Relaxed structures from a DFT study of these cases, among others:
- the reaction ZrCl* + F* + HCl(g) → ZrCl2* + HF(g) at a top Zr atom (originally bonded to 6 F) on β-ZrF4(-111)
- the reaction ZrCl2* + 2 F* → Zr vacancy + ZrF2Cl2(g) at a top Zr atom (originally bonded to 6 F) on β-ZrF4(-111)
- the reaction Zr* + 4 F* → Zr vacancy + ZrF4(g) at a top Zr atom (originally bonded to 6 F) on β-ZrF4(-111)
- the reaction Zr* + 4 F* + 2 HCl(g) → Zr vacancy + ZrF2Cl2(g) + 2 HF(g) at a top Zr atom (originally bonded to 6 F) on β-ZrF4(-111)
- the etch reaction ZrF4(s) + 2 HCl(g) → ZrF2Cl2(g) + 2 HF(g) of bulk ZrF4 (C2/c)
- the reaction ZrCl* + F* + SiCl4(g) → ZrCl2* + SiFCl3(g) at a top Zr atom (originally bonded to 6 F) on β-ZrF4(-111)
- the reaction Zr* + 4 F* + 2 SiCl4(g) → Zr vacancy + ZrF2Cl2(g) + 2 SiFCl3(g) at a top Zr atom (originally bonded to 6 F) on β-ZrF4(-111)
- a top Zr atom (originally bonded to 6 F) carrying 1 Cl (the surface has 1 F fewer) on β-ZrF4(-111)

They can include metastable forms and reference structures, such as a clean host or a free molecule. Learned potentials proposed many of the starting structures, and made any amorphous part.

A slab (Cl2F106Zr27), relaxed in r2SCAN+rVV10 with the first 40 atoms held:
135
Lattice="12.5928 0 0 -5.6259 14.2797 0 0 0 30" pbc="T T F"
F 6.562 5.092 6
F 6.148 13.282 6.018
F -0.37 8.184 6.238
F 1.135 10.67 6.421
F 6.27 8.835 6.526
F -0.159 4.394 6.559
F 0.443 13.901 6.705
F 3.51 0.959 6.776
F 0.489 1.557 6.794
F 4.364 11.042 6.801
F -3.847 11.376 6.829
F 8.179 2.036 6.931
F 2.119 6.652 6.933
F -2.265 6.295 7.135
F 5.268 2.695 7.272
Zr 12.093 0.12 7.498
Zr 0.02 9.569 7.461
F -1.667 10.677 7.642
F 10.385 1.208 7.726
Zr 5.885 4.556 7.659
F 4.163 5.598 7.713
Zr 5.387 9.849 7.846
Zr 4.942 0.502 7.925
Zr -1.109 5.087 8.024
F 9.955 3.728 8.215
F 3.912 8.376 8.154
F -2.123 13.208 8.306
F -4.617 13.315 8.34
F 6.993 10.913 8.529
F 7.528 3.866 8.616
F 1.436 8.527 8.563
Zr -3.421 11.593 8.655
F 5.202 13.104 8.728
Zr 8.681 2.07 8.759
F 0.542 6.084 8.799
Zr 2.582 6.747 8.757
F -1.248 8.412 8.835
F 6.688 1.378 8.873
F 6.454 6.139 8.859
F 0.396 10.797 9.154
F 6.302 8.598 9.314
F 8.805 0.086 9.445
F -0.33 3.635 9.427
F -3.409 9.6 9.39
F -0.147 1 9.466
F 4.378 10.829 9.528
F 0.042 13.418 9.473
F 4.003 1.582 9.554
F 5.028 3.992 9.568
F 2.651 4.786 9.653
F -1.964 6.06 9.759
F 4.339 6.825 10.072
F 8.303 7.25 10.106
F 10.345 2.118 10.229
F -1.772 11.54 10.171
F 2.133 12.143 10.191
Zr -2.419 7.981 10.41
Zr 4.062 12.684 10.371
F 1.695 2.576 10.499
F -4.276 12.053 10.607
Zr 6.263 7.154 10.703
F 7.941 2.67 10.772
Zr 3.631 3.185 10.772
F 1.873 7.26 10.804
Zr 0.118 11.912 10.838
Zr -0.344 2.298 11.013
F -0.49 7.826 11.144
F 5.938 12.742 11.1
F 6.836 5.186 11.206
F 0.753 9.921 11.43
F 5.6 2.818 11.643
F 5.623 9.003 11.561
F 0.255 0.449 11.845
F -0.793 4.241 11.798
F -2.52 9.361 11.807
F -0.495 13.79 11.856
F 3.682 14.08 11.879
F 4.002 11.328 11.995
F 9.277 4.266 12.148
F 3.577 4.69 12.087
F -2.55 6.691 12.138
F 3.469 1.736 12.211
F 3.097 8.953 12.198
F -3.126 13.651 12.333
F 5.105 6.698 12.411
F 7.487 7.451 12.381
Zr 7.295 3.646 12.468
Zr 1.054 8.172 12.485
F -1.024 11.435 12.534
F 1.416 12.077 12.497
Zr 7.536 12.759 12.511
F 10.874 1.914 12.624
F 0.843 2.65 12.806
F 6.289 11.119 13.093
F -3.761 11.183 13.053
F -0.128 6.528 13.233
Zr 4.729 9.721 13.246
F 8.124 1.991 13.322
Zr -1.76 5.163 13.362
F 2.324 6.707 13.365
Zr 4.103 0.047 13.535
F -0.748 8.901 13.539
F 5.529 13.519 13.542
F 5.578 4.269 13.631
F 7.821 5.226 13.796
Zr 9.791 0.647 13.861
Zr 4.101 5.8 14.024
F 1.556 9.628 13.958
Zr -2.125 10.403 14.004
F 9.106 8.778 14.072
F 5.149 1.499 14.207
F 6.447 8.898 14.214
F 2.884 13.336 14.222
F 2.827 4.057 14.294
F 4.114 8.114 14.314
F -4.739 13.222 14.317
F 0.254 13.349 14.368
F 10.094 3.777 14.467
F -0.052 4.367 14.484
Zr 7.804 7.256 14.49
F 3.625 10.878 14.502
F -2.145 12.65 14.484
F 2.535 1.188 14.56
Zr 1.559 11.716 14.565
F 9.818 6.421 14.652
Zr 1.279 2.809 14.844
F 5.935 6.439 14.862
F -0.281 10.941 14.981
Cl 11.973 1.368 15.399
F 9.166 1.102 15.578
F 3.591 5.93 15.827
F -2.65 10.389 15.809
F 7.92 7.519 16.339
F 1.896 11.895 16.401
Cl 1.718 3.266 17.086

A slab (Cl2F106Zr27), relaxed in r2SCAN+rVV10 with the first 40 atoms held:
135
Lattice="12.5928 0 0 -5.6259 14.2797 0 0 0 30" pbc="T T F"
F 6.562 5.092 6
F 6.148 13.282 6.018
F -0.37 8.184 6.238
F 1.135 10.67 6.421
F 6.27 8.835 6.526
F -0.159 4.394 6.559
F 0.443 13.901 6.705
F 3.51 0.959 6.776
F 0.489 1.557 6.794
F 4.364 11.042 6.801
F -3.847 11.376 6.829
F 8.179 2.036 6.931
F 2.119 6.652 6.933
F -2.265 6.295 7.135
F 5.268 2.695 7.272
Zr 12.093 0.12 7.498
Zr 0.02 9.569 7.461
F -1.667 10.677 7.642
F 10.385 1.208 7.726
Zr 5.885 4.556 7.659
F 4.163 5.598 7.713
Zr 5.387 9.849 7.846
Zr 4.942 0.502 7.925
Zr -1.109 5.087 8.024
F 9.955 3.728 8.215
F 3.912 8.376 8.154
F -2.123 13.208 8.306
F -4.617 13.315 8.34
F 6.993 10.913 8.529
F 7.528 3.866 8.616
F 1.436 8.527 8.563
Zr -3.421 11.593 8.655
F 5.202 13.104 8.728
Zr 8.681 2.07 8.759
F 0.542 6.084 8.799
Zr 2.582 6.747 8.757
F -1.248 8.412 8.835
F 6.688 1.378 8.873
F 6.454 6.139 8.859
F 0.396 10.797 9.154
F 6.275 8.586 9.324
F -0.288 3.623 9.394
F -3.419 9.604 9.384
F 0.07 13.394 9.428
F 8.818 0.099 9.473
F -0.175 0.963 9.487
F 4.411 10.836 9.541
F 4.022 1.557 9.593
F 4.993 3.986 9.557
F 2.639 4.785 9.682
F -1.963 6.08 9.762
F 4.329 6.815 10.068
F 8.284 7.267 10.13
F 10.346 2.163 10.191
F -1.757 11.543 10.165
F 2.163 12.138 10.178
Zr -2.429 8.008 10.402
Zr 4.086 12.696 10.388
F 1.71 2.517 10.462
F -4.259 12.069 10.615
Zr 6.245 7.136 10.717
F 7.912 2.627 10.817
Zr 3.614 3.175 10.79
F 1.866 7.252 10.803
Zr 0.151 11.911 10.822
Zr -0.329 2.31 10.992
F -0.493 7.92 11.114
F 5.963 12.802 11.127
F 6.779 5.161 11.233
F 0.835 9.948 11.422
F 5.564 2.837 11.625
F 5.669 8.998 11.585
F -0.877 4.249 11.731
F -2.528 9.382 11.813
F -0.438 13.779 11.787
F 0.338 0.494 11.882
F 3.724 14.06 11.911
F 4.022 11.326 11.995
F 9.189 4.33 12.085
F -2.591 6.753 12.124
F 3.499 4.639 12.153
F 3.143 8.935 12.178
F 3.443 1.735 12.279
F 5.04 6.684 12.412
F 7.452 7.395 12.41
F -3.056 13.647 12.355
F 10.875 1.909 12.536
Zr 7.256 3.614 12.498
Zr 1.065 8.188 12.469
F -0.973 11.414 12.507
F 1.457 12.125 12.5
Zr -5.014 12.782 12.522
F 0.845 2.797 12.766
F -0.154 6.534 13.093
F -3.749 11.184 13.063
F 6.298 11.158 13.098
Zr 4.745 9.725 13.248
Zr -1.83 5.192 13.283
F 8.183 2.015 13.404
F 2.299 6.74 13.405
Zr 4.22 0.026 13.496
F -0.711 8.904 13.536
F 5.61 13.605 13.599
F 5.516 4.258 13.658
F 7.787 5.181 13.837
Zr 9.88 0.711 13.887
F 5.423 1.477 13.91
F 1.617 9.651 13.931
Zr 4.055 5.787 14.048
Zr -2.095 10.406 13.995
F 9.109 8.771 14.084
F 6.461 8.916 14.221
F 10.081 3.711 14.333
F 4.112 8.151 14.336
F -4.698 13.225 14.333
F 2.912 13.46 14.29
F 2.639 4.139 14.411
F -0.191 4.532 14.449
F -2.067 12.59 14.428
F 0.293 13.358 14.386
Zr 7.789 7.254 14.506
F 3.67 10.939 14.498
F 9.786 6.398 14.643
Zr 1.622 11.735 14.558
F -0.512 1.658 14.757
F 5.914 6.452 14.839
Zr 1.01 2.913 14.869
F -0.209 10.942 14.951
Cl 2.714 1.111 15.301
F 9.657 1.113 15.701
F -2.567 10.356 15.813
F 3.626 5.947 15.868
F 7.895 7.509 16.358
F 1.928 11.922 16.399
Cl 0.872 3.45 17.132

A slab (Cl2F106Zr27), relaxed in r2SCAN+rVV10 with the first 40 atoms held:
135
Lattice="12.5928 0 0 -5.6259 14.2797 0 0 0 30" pbc="T T F"
F 6.562 5.092 6
F 6.148 13.282 6.018
F -0.37 8.184 6.238
F 1.135 10.67 6.421
F 6.27 8.835 6.526
F -0.159 4.394 6.559
F 0.443 13.901 6.705
F 3.51 0.959 6.776
F 0.489 1.557 6.794
F 4.364 11.042 6.801
F -3.847 11.376 6.829
F 8.179 2.036 6.931
F 2.119 6.652 6.933
F -2.265 6.295 7.135
F 5.268 2.695 7.272
Zr 12.093 0.12 7.498
Zr 0.02 9.569 7.461
F -1.667 10.677 7.642
F 10.385 1.208 7.726
Zr 5.885 4.556 7.659
F 4.163 5.598 7.713
Zr 5.387 9.849 7.846
Zr 4.942 0.502 7.925
Zr -1.109 5.087 8.024
F 9.955 3.728 8.215
F 3.912 8.376 8.154
F -2.123 13.208 8.306
F -4.617 13.315 8.34
F 6.993 10.913 8.529
F 7.528 3.866 8.616
F 1.436 8.527 8.563
Zr -3.421 11.593 8.655
F 5.202 13.104 8.728
Zr 8.681 2.07 8.759
F 0.542 6.084 8.799
Zr 2.582 6.747 8.757
F -1.248 8.412 8.835
F 6.688 1.378 8.873
F 6.454 6.139 8.859
F 0.396 10.797 9.154
F 6.3 8.59 9.304
F -0.325 3.634 9.435
F -3.421 9.602 9.378
F 0.062 13.394 9.433
F 8.813 0.091 9.458
F -0.158 0.998 9.485
F 4.399 10.835 9.539
F 3.992 1.57 9.582
F 5.002 3.987 9.556
F 2.645 4.783 9.668
F -1.964 6.069 9.763
F 4.336 6.824 10.069
F 8.296 7.252 10.105
F 10.339 2.132 10.235
F -1.764 11.538 10.164
F 2.153 12.138 10.191
Zr -2.429 7.999 10.399
Zr 4.078 12.692 10.381
F 1.684 2.583 10.566
F -4.261 12.079 10.615
Zr 6.259 7.151 10.701
F 7.915 2.653 10.776
Zr 3.626 3.185 10.796
F 1.871 7.251 10.801
Zr 0.14 11.903 10.826
Zr -0.352 2.303 11.034
F -0.498 7.865 11.117
F 5.952 12.798 11.114
F 6.806 5.18 11.213
F 0.792 9.92 11.42
F 5.65 9.014 11.549
F 5.579 2.841 11.618
F -0.831 4.238 11.796
F -2.524 9.382 11.794
F -0.431 13.773 11.794
F 0.32 0.481 11.871
F 3.678 14.072 11.897
F 4.019 11.335 12.002
F 9.23 4.303 12.075
F 3.558 4.686 12.115
F -2.595 6.74 12.133
F 3.126 8.947 12.187
F 3.458 1.753 12.292
F 5.087 6.713 12.407
F 7.471 7.448 12.384
F -3.062 13.665 12.372
Zr 7.273 3.633 12.472
Zr 1.049 8.167 12.471
F -0.995 11.424 12.512
F 1.434 12.062 12.506
Zr -5.029 12.782 12.524
F 10.879 1.89 12.622
F 0.793 2.71 12.899
F -0.151 6.528 13.138
F 6.301 11.142 13.08
F -3.752 11.195 13.053
Zr 4.748 9.72 13.231
F 8.164 2.002 13.306
Zr -1.837 5.193 13.315
F 2.308 6.725 13.387
Zr 4.227 0.019 13.505
F -0.738 8.901 13.522
F 5.562 4.281 13.639
F 5.561 13.554 13.561
F 7.826 5.23 13.785
Zr 9.782 0.645 13.875
F 5.454 1.453 13.897
Zr 4.098 5.831 14.037
F 1.585 9.599 13.955
Zr -2.108 10.412 13.999
F 9.106 8.791 14.056
F 6.455 8.917 14.21
F 2.917 13.305 14.233
F 2.755 4.149 14.346
F 4.126 8.115 14.313
F -4.714 13.234 14.331
F 10.027 3.765 14.383
F -2.077 12.596 14.443
F 0.294 13.32 14.389
F -0.197 4.523 14.514
Zr 7.808 7.272 14.49
F 3.653 10.859 14.512
Zr 1.6 11.674 14.569
F 9.809 6.438 14.662
Zr 1.142 3.017 14.941
F 5.949 6.452 14.855
F -0.243 10.91 14.973
Cl 2.796 1.15 15.349
Cl 11.928 1.442 15.453
F 9.13 1.089 15.586
F -2.615 10.365 15.809
F 3.635 5.958 15.854
F 7.913 7.553 16.337
F 1.917 11.864 16.406
F 1.253 3.671 16.694

A slab (Cl2F106Zr27), relaxed in r2SCAN+rVV10 with the first 40 atoms held:
135
Lattice="12.5928 0 0 -5.6259 14.2797 0 0 0 30" pbc="T T F"
F 6.562 5.092 6
F 6.148 13.282 6.018
F -0.37 8.184 6.238
F 1.135 10.67 6.421
F 6.27 8.835 6.526
F -0.159 4.394 6.559
F 0.443 13.901 6.705
F 3.51 0.959 6.776
F 0.489 1.557 6.794
F 4.364 11.042 6.801
F -3.847 11.376 6.829
F 8.179 2.036 6.931
F 2.119 6.652 6.933
F -2.265 6.295 7.135
F 5.268 2.695 7.272
Zr 12.093 0.12 7.498
Zr 0.02 9.569 7.461
F -1.667 10.677 7.642
F 10.385 1.208 7.726
Zr 5.885 4.556 7.659
F 4.163 5.598 7.713
Zr 5.387 9.849 7.846
Zr 4.942 0.502 7.925
Zr -1.109 5.087 8.024
F 9.955 3.728 8.215
F 3.912 8.376 8.154
F -2.123 13.208 8.306
F -4.617 13.315 8.34
F 6.993 10.913 8.529
F 7.528 3.866 8.616
F 1.436 8.527 8.563
Zr -3.421 11.593 8.655
F 5.202 13.104 8.728
Zr 8.681 2.07 8.759
F 0.542 6.084 8.799
Zr 2.582 6.747 8.757
F -1.248 8.412 8.835
F 6.688 1.378 8.873
F 6.454 6.139 8.859
F 0.396 10.797 9.154
F 6.309 8.595 9.313
F 8.795 0.08 9.426
F -0.306 3.634 9.407
F -3.402 9.6 9.396
F -0.122 0.994 9.46
F 4.38 10.825 9.525
F 0.046 13.42 9.471
F 4.016 1.603 9.57
F 5.028 4.005 9.595
F 2.67 4.81 9.722
F -1.957 6.057 9.763
F 4.343 6.831 10.067
F 8.313 7.251 10.109
F 10.355 2.121 10.164
F -1.769 11.549 10.175
F 2.134 12.132 10.174
Zr -2.409 7.979 10.415
Zr 4.056 12.69 10.359
F 1.713 2.579 10.51
F -4.279 12.026 10.596
Zr 6.268 7.146 10.699
F 7.944 2.651 10.788
Zr 3.645 3.193 10.822
F 1.88 7.267 10.811
Zr 0.123 11.917 10.835
Zr -0.341 2.305 10.985
F 5.943 12.716 11.075
F 6.862 5.183 11.201
F -0.48 7.803 11.161
F 0.746 9.92 11.436
F 5.608 8.982 11.555
F 5.605 2.822 11.684
F 0.214 0.434 11.849
F -0.775 4.251 11.784
F -2.477 9.372 11.8
F -0.509 13.791 11.853
F 3.691 14.077 11.856
F 4.001 11.338 11.984
F 9.297 4.273 12.115
F 3.47 1.698 12.226
F -2.546 6.694 12.152
F 3.097 8.97 12.192
F 3.495 4.589 12.265
F -3.149 13.618 12.307
F 5.09 6.655 12.398
F 7.478 7.456 12.377
F 10.803 1.948 12.507
Zr 7.325 3.656 12.482
Zr 1.066 8.175 12.497
F -1.007 11.447 12.539
F 1.434 12.099 12.483
Zr 7.532 12.74 12.486
F 0.812 2.61 12.783
F 6.317 11.096 13.044
F -3.748 11.173 13.051
Zr 4.74 9.758 13.223
F -0.108 6.483 13.262
F 8.137 2.004 13.38
Zr -1.759 5.147 13.36
F 2.351 6.729 13.392
Zr 4.065 0.018 13.533
F -0.72 8.891 13.548
F 5.488 13.451 13.518
F 5.664 4.312 13.631
Zr 9.863 0.665 13.845
F 7.891 5.264 13.785
F -3.442 8.775 14.037
F 1.577 9.656 13.953
Zr -2.101 10.407 14.003
Zr 4.144 5.886 14.092
F 6.483 8.914 14.203
F 2.857 13.427 14.237
F 5 1.463 14.34
F 4.16 8.161 14.28
F -4.809 13.175 14.314
F 0.234 13.353 14.347
F 10.058 3.742 14.434
F 2.322 0.966 14.509
F -0.119 4.207 14.506
Zr 7.852 7.28 14.482
F 3.642 10.931 14.481
F -2.17 12.619 14.489
F 11.839 1.335 14.639
Zr 1.576 11.753 14.554
F 9.874 6.423 14.671
Zr 0.915 2.436 14.86
F 5.987 6.462 14.88
Cl 3.036 3.74 15.019
F -0.259 10.955 14.975
F 9.479 1.09 15.632
F -2.622 10.353 15.81
F 3.623 6.295 15.855
F 7.969 7.55 16.33
F 1.905 11.932 16.391
Cl 0.686 2.367 17.178
